Relaxed point defects in LaRhTeO6 (P-31c)

Each is one defect in a periodic cell, named by the atoms that it adds and removes. Nearby atoms may have rearranged, and its site needn't be the most stable one. Unless it was free, the lattice is the bulk crystal's, which may come from another functional.

Ru in place of one Rh atom (La8O48Rh7RuTe8, charge -1), loosely relaxed in r2SCAN:
72
Lattice="0 0 10.3957 10.4769 0 0 5.2384 9.0732 0" pbc="T T T"
La 10.471 0.033 0.031
La 7.892 4.524 0.032
La 13.069 4.519 0.031
La 10.481 9.07 0.007
O 1.942 0.047 1.477
O 7.131 0.045 1.516
O 4.259 1.61 1.518
O 9.448 1.576 1.524
O 6.936 2.834 1.485
O 1.771 2.852 1.513
O 4.531 4.605 1.515
O 9.741 4.643 1.521
O 6.843 6.153 1.517
O 12.083 6.194 1.48
O 4.345 7.383 1.515
O 9.57 7.416 1.516
Te 2.635 1.502 2.595
Te 7.843 1.502 2.601
Rh 5.24 3.022 2.598
Ru 10.479 3.026 2.599
Te 5.239 6.048 2.598
Te 10.478 6.069 2.599
Rh 7.859 7.562 2.598
Rh 13.096 7.564 2.598
O 3.347 0.044 3.679
O 8.538 0.049 3.719
O 1.033 1.575 3.673
O 6.222 1.613 3.679
O 3.545 2.832 3.712
O 8.711 2.851 3.681
O 5.945 4.605 3.682
O 11.216 4.645 3.678
O 3.634 6.154 3.678
O 8.871 6.192 3.716
O 6.132 7.383 3.681
O 11.384 7.42 3.679
La 5.237 0.002 5.19
La 10.486 0.033 5.166
La 7.885 4.516 5.165
La 13.067 4.52 5.165
O 4.345 1.691 6.716
O 9.578 1.691 6.713
O 6.844 2.914 6.713
O 12.081 2.91 6.713
O 4.53 4.473 6.709
O 9.777 4.468 6.71
O 6.966 6.218 6.712
O 12.201 6.226 6.709
O 9.465 7.454 6.718
O 14.71 7.459 6.712
O 7.159 9.006 6.708
O 12.389 9.004 6.715
Rh 2.623 1.511 7.796
Rh 7.856 1.509 7.796
Te 5.24 3.035 7.797
Te 10.477 3.023 7.796
Rh 5.241 6.049 7.796
Rh 10.479 6.049 7.795
Te 7.853 7.557 7.797
Te 13.105 7.556 7.795
O 6.134 1.69 8.877
O 11.377 1.692 8.88
O 3.634 2.918 8.879
O 8.874 2.911 8.879
O 5.953 4.473 8.883
O 11.177 4.468 8.881
O 8.759 6.229 8.883
O 13.993 6.219 8.881
O 6.249 7.46 8.88
O 11.493 7.452 8.873
O 8.568 9.006 8.876
O 13.798 9.005 8.883

Ru in place of one Rh atom (La8O48Rh7RuTe8, charge +1, atomic moments summing to 1.9 μB), loosely relaxed in r2SCAN:
72
Lattice="0 0 10.3957 10.4769 0 0 5.2384 9.0732 0" pbc="T T T"
O 1.888 0.062 1.547
O 7.165 0.064 1.497
O 4.242 1.622 1.508
O 9.467 1.706 1.499
O 1.701 2.802 1.493
O 6.974 2.872 1.539
O 4.541 4.603 1.515
O 9.833 4.557 1.529
O 12.086 6.147 1.528
O 6.856 6.158 1.52
O 4.344 7.386 1.51
O 9.572 7.374 1.506
Te 2.65 1.505 2.585
Te 7.835 1.497 2.598
Rh 5.242 3.033 2.602
Ru 10.459 3.014 2.597
Te 5.244 6.053 2.599
Te 10.487 6.08 2.61
Rh 7.857 7.561 2.602
Rh 13.107 7.56 2.591
O 3.309 0.068 3.696
O 8.596 0.062 3.652
O 6.255 1.629 3.694
O 1 1.704 3.665
O 8.828 2.802 3.703
O 3.507 2.859 3.665
O 5.945 4.604 3.688
O 11.143 4.61 3.694
O 8.86 6.138 3.654
O 3.635 6.164 3.679
O 6.142 7.392 3.683
O 11.385 7.4 3.688
La 5.231 0.001 5.223
La 2.633 4.551 5.219
La 7.839 4.551 5.23
La 5.234 9.045 5.229
O 4.336 1.69 6.711
O 9.578 1.686 6.71
O 6.845 2.912 6.714
O 12.081 2.913 6.709
O 4.538 4.47 6.711
O 9.767 4.47 6.712
O 6.956 6.227 6.712
O 12.196 6.225 6.712
O 9.462 7.444 6.712
O 14.701 7.444 6.712
O 7.151 9.006 6.712
O 12.397 9.007 6.708
Rh 2.615 1.513 7.795
Rh 7.859 1.512 7.796
Te 5.236 3.021 7.797
Te 10.476 3.023 7.796
Rh 5.237 6.046 7.796
Rh 10.477 6.044 7.797
Te 7.859 7.561 7.797
Te 13.094 7.559 7.796
O 6.139 1.691 8.883
O 11.373 1.684 8.88
O 3.63 2.912 8.878
O 8.869 2.915 8.882
O 5.937 4.47 8.882
O 11.182 4.469 8.884
O 8.757 6.224 8.881
O 13.997 6.228 8.88
O 6.253 7.443 8.88
O 11.49 7.445 8.879
O 8.555 9.008 8.883
O 13.802 9.007 8.88
La 2.638 4.542 10.373
La 7.83 4.549 10.362
La 5.246 9.048 10.361
La 10.477 9.062 10.369

Ru in place of one Rh atom (La8O48Rh7RuTe8, charge +3, atomic moments summing to 3.8 μB), loosely relaxed in r2SCAN:
72
Lattice="0 0 10.3957 10.4769 0 0 5.2384 9.0732 0" pbc="T T T"
O 7.175 0.061 1.498
O 4.223 1.638 1.498
O 9.484 1.706 1.526
O 1.646 2.823 1.521
O 6.979 2.871 1.546
O 4.547 4.6 1.51
O 9.848 4.552 1.515
O 6.852 6.175 1.515
O 4.329 7.382 1.515
O 9.568 7.375 1.497
O 1.881 0.06 1.56
O 12.109 6.134 1.561
Te 2.655 1.497 2.599
Te 7.83 1.499 2.597
Rh 5.241 3.036 2.598
Ru 10.481 3.029 2.599
Te 5.241 6.051 2.598
Te 10.48 6.089 2.597
Rh 7.851 7.559 2.596
Rh 13.105 7.559 2.6
O 8.597 0.064 3.641
O 3.504 2.872 3.65
O 8.845 6.134 3.63
O 3.307 0.06 3.699
O 6.259 1.641 3.697
O 1.002 1.708 3.673
O 8.836 2.825 3.674
O 5.934 4.602 3.687
O 11.111 4.552 3.681
O 3.629 6.175 3.681
O 6.151 7.386 3.681
O 11.387 7.376 3.699
La 5.241 0.004 5.221
La 2.665 4.555 5.231
La 7.82 4.555 5.231
La 5.243 9.031 5.234
O 4.325 1.694 6.71
O 9.573 1.686 6.709
O 6.855 2.9 6.725
O 12.094 2.902 6.722
O 4.549 4.472 6.715
O 9.772 4.472 6.714
O 6.947 6.234 6.713
O 12.187 6.223 6.712
O 9.472 7.431 6.724
O 14.706 7.431 6.721
O 7.16 9.011 6.719
O 12.402 9.012 6.713
Rh 2.614 1.514 7.797
Rh 7.86 1.513 7.795
Te 5.236 3.015 7.796
Te 10.473 3.019 7.796
Rh 5.238 6.048 7.796
Rh 10.476 6.043 7.795
Te 7.858 7.559 7.799
Te 13.09 7.558 7.793
O 6.147 1.696 8.882
O 11.378 1.692 8.885
O 3.624 2.898 8.875
O 8.862 2.902 8.879
O 5.934 4.478 8.869
O 11.19 4.48 8.864
O 8.763 6.228 8.88
O 14.005 6.238 8.88
O 6.251 7.432 8.88
O 11.484 7.428 8.877
O 8.56 9.02 8.868
O 13.8 9.017 8.865
La 5.244 0.005 10.371
La 2.661 4.56 10.36
La 7.819 4.554 10.362
La 5.233 9.033 10.358

Ru in place of one Rh atom (La8O48Rh7RuTe8, charge -3), loosely relaxed in r2SCAN:
72
Lattice="0 0 10.3957 10.4769 0 0 5.2384 9.0732 0" pbc="T T T"
La 10.478 0.062 0.004
La 7.91 4.5 0.003
La 13.042 4.51 0.004
La 10.479 9.071 0.008
O 1.94 0.045 1.494
O 7.126 0.046 1.527
O 4.258 1.61 1.526
O 9.45 1.576 1.547
O 6.933 2.836 1.505
O 1.76 2.852 1.537
O 4.532 4.604 1.53
O 9.736 4.637 1.545
O 6.842 6.156 1.531
O 12.085 6.193 1.499
O 4.343 7.382 1.528
O 9.572 7.418 1.525
Te 2.635 1.499 2.605
Te 7.84 1.502 2.614
Rh 5.237 3.025 2.611
Ru 10.475 3.027 2.612
Te 5.238 6.048 2.61
Te 10.477 6.07 2.609
Rh 7.856 7.56 2.61
Rh 13.098 7.563 2.61
O 3.352 0.044 3.692
O 8.535 0.049 3.725
O 1.024 1.574 3.673
O 6.216 1.607 3.691
O 3.541 2.834 3.716
O 8.71 2.854 3.687
O 5.938 4.604 3.695
O 11.217 4.639 3.678
O 3.635 6.162 3.693
O 8.873 6.195 3.723
O 6.137 7.378 3.694
O 11.382 7.42 3.691
La 10.473 0.058 5.215
La 7.91 4.516 5.215
La 13.046 4.501 5.214
La 10.474 9.068 5.21
O 9.45 1.537 6.627
O 1.798 2.863 6.609
O 9.708 4.669 6.603
O 4.386 1.696 6.7
O 6.838 2.913 6.733
O 4.538 4.479 6.717
O 6.949 6.226 6.72
O 12.202 6.232 6.73
O 14.707 7.444 6.721
O 9.434 7.483 6.704
O 7.16 8.997 6.725
O 12.375 8.963 6.702
Rh 2.666 1.483 7.802
Rh 7.81 1.481 7.812
Te 5.239 3.038 7.806
Te 10.477 3.023 7.807
Rh 5.238 6.048 7.809
Rh 10.476 6.099 7.808
Te 7.846 7.554 7.807
Te 13.106 7.553 7.807
O 6.089 1.692 8.908
O 3.642 2.912 8.88
O 5.939 4.476 8.898
O 8.751 6.235 8.886
O 14.003 6.226 8.898
O 6.247 7.446 8.896
O 11.516 7.486 8.907
O 8.582 8.966 8.908
O 13.791 8.995 8.89
O 1.034 1.538 8.993
O 8.67 2.858 9.013
O 11.246 4.675 9.015

Ru in place of one Rh atom (La8O48Rh7RuTe8, charge -2, atomic moments summing to 1 μB), loosely relaxed in r2SCAN:
72
Lattice="0 0 10.3957 10.4769 0 0 5.2384 9.0732 0" pbc="T T T"
La 5.262 0.009 0.025
La 10.454 0.025 0.039
La 7.864 4.506 0.044
La 13.078 4.531 0.025
O 6.835 2.957 1.413
O 12.313 8.976 1.444
O 1.945 0.054 1.485
O 4.241 1.622 1.525
O 9.636 1.627 1.455
O 1.786 2.856 1.521
O 4.511 4.633 1.507
O 9.751 4.643 1.52
O 6.834 6.167 1.514
O 12.06 6.156 1.478
O 4.336 7.378 1.526
O 9.558 7.405 1.511
Te 2.639 1.494 2.606
Te 7.844 1.503 2.597
Rh 5.206 3.046 2.602
Ru 10.517 3.044 2.6
Te 5.236 6.052 2.603
Te 10.465 6.07 2.594
Rh 13.087 7.523 2.606
Rh 7.855 7.561 2.599
O 3.343 0.039 3.684
O 1.045 1.581 3.678
O 3.509 2.829 3.729
O 8.835 2.965 3.741
O 5.94 4.613 3.681
O 11.21 4.652 3.685
O 3.649 6.132 3.703
O 8.865 6.185 3.708
O 6.138 7.381 3.686
O 11.37 7.396 3.68
O 6.104 1.651 3.753
O 13.813 8.981 3.803
La 5.265 0.024 5.172
La 10.444 0.024 5.154
La 7.873 4.497 5.159
La 13.076 4.525 5.175
O 4.338 1.689 6.72
O 9.576 1.692 6.719
O 6.839 2.913 6.719
O 12.078 2.914 6.714
O 4.523 4.469 6.711
O 9.777 4.468 6.712
O 6.959 6.221 6.712
O 12.201 6.225 6.711
O 9.464 7.451 6.714
O 14.703 7.455 6.722
O 7.154 9.005 6.708
O 12.386 9.005 6.725
Rh 2.617 1.506 7.796
Rh 7.854 1.511 7.799
Te 5.234 3.03 7.798
Te 10.475 3.024 7.798
Rh 5.239 6.048 7.796
Rh 10.474 6.05 7.794
Te 7.854 7.558 7.793
Te 13.099 7.557 7.798
O 6.131 1.688 8.871
O 11.374 1.692 8.879
O 3.629 2.916 8.882
O 8.87 2.915 8.874
O 5.942 4.47 8.878
O 11.179 4.468 8.884
O 8.758 6.229 8.879
O 13.989 6.221 8.884
O 6.251 7.449 8.877
O 11.489 7.449 8.872
O 8.562 9.005 8.875
O 13.795 9.007 8.88

Ru in place of one Rh atom (La8O48Rh7RuTe8, atomic moments summing to 1 μB), loosely relaxed in r2SCAN:
72
Lattice="0 0 10.3957 10.4769 0 0 5.2384 9.0732 0" pbc="T T T"
La 2.614 4.523 0.006
La 7.859 4.538 0.006
O 1.899 0.054 1.53
O 7.155 0.062 1.504
O 4.24 1.616 1.515
O 9.483 1.673 1.514
O 1.734 2.84 1.5
O 6.944 2.847 1.5
O 4.537 4.609 1.513
O 9.748 4.617 1.534
O 6.846 6.164 1.522
O 12.071 6.164 1.503
O 4.343 7.389 1.512
O 9.574 7.394 1.524
Te 2.633 1.517 2.593
Te 7.837 1.513 2.606
Rh 5.236 3.031 2.597
Ru 10.472 2.984 2.603
Te 5.238 6.055 2.6
Te 10.477 6.051 2.599
Rh 7.857 7.562 2.61
Rh 13.095 7.56 2.589
O 3.322 0.067 3.693
O 8.57 0.052 3.674
O 6.225 1.609 3.677
O 0.993 1.677 3.693
O 8.731 2.838 3.704
O 3.529 2.854 3.694
O 5.943 4.607 3.683
O 11.197 4.619 3.672
O 3.631 6.163 3.679
O 8.884 6.171 3.697
O 6.134 7.39 3.688
O 11.379 7.395 3.674
La 7.865 4.529 5.194
La 13.09 4.539 5.194
La 10.472 9.058 5.207
La 15.701 9.069 5.207
O 4.34 1.685 6.712
O 9.579 1.686 6.716
O 6.845 2.91 6.714
O 12.082 2.912 6.714
O 4.534 4.469 6.711
O 9.772 4.468 6.713
O 6.957 6.221 6.714
O 12.195 6.226 6.712
O 9.46 7.445 6.716
O 14.703 7.447 6.714
O 7.149 9.004 6.711
O 12.396 9.005 6.712
Rh 2.618 1.509 7.795
Rh 7.858 1.51 7.799
Te 5.238 3.022 7.796
Te 10.477 3.023 7.799
Rh 5.237 6.043 7.799
Rh 10.476 6.046 7.799
Te 7.854 7.557 7.797
Te 13.096 7.557 7.799
O 6.136 1.685 8.88
O 11.376 1.686 8.882
O 3.632 2.909 8.879
O 8.872 2.911 8.883
O 5.942 4.468 8.883
O 11.18 4.469 8.884
O 8.755 6.226 8.884
O 13.992 6.221 8.883
O 6.248 7.449 8.883
O 11.488 7.45 8.878
O 8.557 9.004 8.883
O 13.802 9.005 8.884
La 5.246 9.07 10.39
La 10.479 9.064 10.389

Ru in place of one Rh atom (La8O48Rh7RuTe8, charge +2, atomic moments summing to 2.9 μB), loosely relaxed in r2SCAN:
72
Lattice="0 0 10.3957 10.4769 0 0 5.2384 9.0732 0" pbc="T T T"
O 7.17 0.064 1.497
O 4.227 1.631 1.501
O 9.48 1.705 1.522
O 1.656 2.818 1.518
O 6.981 2.874 1.546
O 4.542 4.6 1.512
O 9.847 4.553 1.515
O 6.85 6.17 1.515
O 4.332 7.385 1.514
O 9.569 7.374 1.496
O 1.882 0.062 1.554
O 12.105 6.135 1.557
Te 2.655 1.496 2.598
Te 7.829 1.497 2.597
Rh 5.242 3.033 2.599
Ru 10.48 3.028 2.598
Te 5.239 6.051 2.598
Te 10.479 6.086 2.6
Rh 7.852 7.558 2.595
Rh 13.104 7.56 2.599
O 8.6 0.064 3.642
O 8.846 6.131 3.634
O 3.31 0.058 3.698
O 6.261 1.638 3.7
O 1.005 1.702 3.672
O 8.836 2.821 3.677
O 3.503 2.867 3.655
O 5.936 4.603 3.686
O 11.114 4.559 3.684
O 3.628 6.172 3.681
O 6.147 7.388 3.678
O 11.382 7.38 3.697
La 5.236 0.007 5.234
La 2.661 4.55 5.241
La 7.819 4.552 5.242
La 5.244 9.034 5.243
O 4.331 1.695 6.711
O 9.576 1.686 6.708
O 6.846 2.908 6.716
O 12.084 2.913 6.712
O 4.547 4.471 6.71
O 9.77 4.472 6.709
O 6.953 6.235 6.71
O 12.193 6.223 6.713
O 9.466 7.44 6.712
O 14.7 7.438 6.711
O 7.158 9.01 6.713
O 12.4 9.009 6.708
Rh 2.615 1.513 7.797
Rh 7.861 1.511 7.795
Te 5.239 3.02 7.798
Te 10.475 3.023 7.796
Rh 5.24 6.047 7.796
Rh 10.478 6.041 7.795
Te 7.862 7.562 7.796
Te 13.093 7.561 7.795
O 6.146 1.694 8.883
O 11.377 1.687 8.883
O 3.631 2.91 8.878
O 8.867 2.913 8.881
O 5.933 4.472 8.882
O 11.181 4.472 8.883
O 8.764 6.227 8.879
O 14.004 6.235 8.881
O 6.257 7.438 8.881
O 11.49 7.44 8.879
O 8.555 9.011 8.883
O 13.798 9.009 8.878
La 5.236 9.032 10.347
La 5.242 0.001 10.359
La 2.658 4.554 10.35
La 7.821 4.555 10.35

One O vacancy (La8O47Rh8Te8), relaxed in HSE06:
71
Lattice="0 0 10.392 10.4264 0 10.392 -5.2132 9.0296 10.392" pbc="T T T"
O 3.315 0.021 3.679
O 1.579 2.843 6.674
Te -0.133 2.883 7.723
Rh 2.606 1.505 7.778
O 3.644 2.888 8.848
O 0.655 4.359 8.767
O 0.922 1.65 8.875
O -4.189 7.391 8.881
O -1.637 2.892 9.018
La 2.505 4.457 10.317
La 0.022 0.011 10.389
La -2.597 4.52 10.391
O 1.904 0.024 11.925
O 7.126 0.056 11.928
O 4.21 1.561 11.908
O 1.711 2.783 11.912
O 6.94 2.816 11.925
O -0.665 4.544 11.909
O -0.898 7.31 11.898
Te 2.616 1.463 12.99
Te 7.83 1.493 13.007
Rh 0.015 2.98 13.007
Rh 5.209 2.975 12.969
Te 0.02 5.993 12.979
Rh -2.6 7.484 12.983
O 5.895 4.546 14.034
O -1.583 6.096 14.046
O 8.527 0.045 14.089
O 1.015 1.57 14.077
O 6.225 1.608 14.071
O 3.506 2.795 14.052
O 8.734 2.806 14.104
O 0.73 4.563 14.057
O 0.896 7.332 14.052
La 2.592 4.445 15.612
La 0.039 9.007 15.595
O 4.337 1.683 17.085
O 6.87 2.897 17.122
O 4.553 4.44 17.083
O -0.767 4.454 17.077
O -3.508 6.226 17.091
O 1.726 6.203 17.067
O -1.01 7.424 17.1
O 4.239 7.421 17.117
O -3.339 8.964 17.12
Rh -0.005 5.979 18.141
Rh 7.897 1.522 18.212
Te 5.243 2.997 18.165
Rh 5.227 6.009 18.182
Te -2.598 7.527 18.19
Te 2.619 7.513 18.169
O 6.148 1.648 19.224
O 5.93 4.434 19.246
O -1.701 6.177 19.231
O 3.497 6.165 19.237
O 1.018 7.386 19.228
O 3.33 8.943 19.269
O -1.891 8.96 19.263
La 0.026 8.995 20.776
O 9.434 1.584 22.342
O 4.48 4.537 22.269
O 1.61 6.126 22.286
O 6.794 6.109 22.299
O 4.322 7.341 22.311
Te 5.183 5.967 23.341
Rh 2.613 7.509 23.383
O 3.616 6.107 24.453
O 6.118 7.279 24.454
La 5.286 8.87 25.89
La 7.783 4.547 25.962
O 1.997 8.984 27.475
